Relaxed crystal structures

Li2MgIn (Fm-3m), relaxed in r2SCAN:
{"group": "Fm-3m", "cell": {"a": 6.675}, "sites": [["Li", "8c", 0.25, 0.25, 0.25], ["Mg", "4a", 0, 0, 0], ["In", "4b", 0.5, 0.5, 0.5]]}

Li3Ni3In2 (Pn-3m), relaxed in r2SCAN:
{"group": "Pn-3m", "origin": 1, "cell": {"a": 6.035}, "sites": [["Li", "2a", 0, 0, 0], ["Li", "4b", 0.25, 0.25, 0.25], ["In", "4c", 0.75, 0.75, 0.75], ["Ni", "6d", 0, 0.5, 0.5]]}

Li3Ni2In3 (I-42d), no spin, relaxed in r2SCAN:
{"group": "I-42d", "cell": {"a": 6.307, "c": 12.441}, "sites": [["Li", "4a", 0, 0, 0], ["In", "4b", 0, 0, 0.5], ["In", "8c", 0, 0, 0.2434], ["Li", "8d", 0.2469, 0.25, 0.125], ["Ni", "8d", 0.7401, 0.25, 0.125]]}

Li2Pd2In (P41212), relaxed in r2SCAN:
{"group": "P4_12_12", "cell": {"a": 6.685, "c": 6.736}, "sites": [["Li", "8b", 0.8274, 0.5539, 0.9253], ["Pd", "8b", 0.8662, 0.7041, 0.3184], ["In", "4a", 0.9553, 0.9553, 0]]}

Li7Rh6In3 (R-3m), relaxed in r2SCAN:
{"group": "R-3m", "cell": {"a": 8.684, "c": 10.539}, "sites": [["Li", "3a", 0, 0, 0], ["Li", "3b", 0, 0, 0.5], ["Li", "9d", 0.5, 0, 0.5], ["In", "9e", 0.5, 0, 0], ["Li", "6c", 0, 0, 0.2318], ["Rh", "18h", 0.1604, 0.8396, 0.0779]]}

Li7Ir6In3 (R-3m), relaxed in r2SCAN:
{"group": "R-3m", "cell": {"a": 8.725, "c": 10.468}, "sites": [["Li", "3a", 0, 0, 0], ["Li", "3b", 0, 0, 0.5], ["Li", "9d", 0.5, 0, 0.5], ["In", "9e", 0.5, 0, 0], ["Li", "6c", 0, 0, 0.2277], ["Ir", "18h", 0.1552, 0.8448, 0.0712]]}
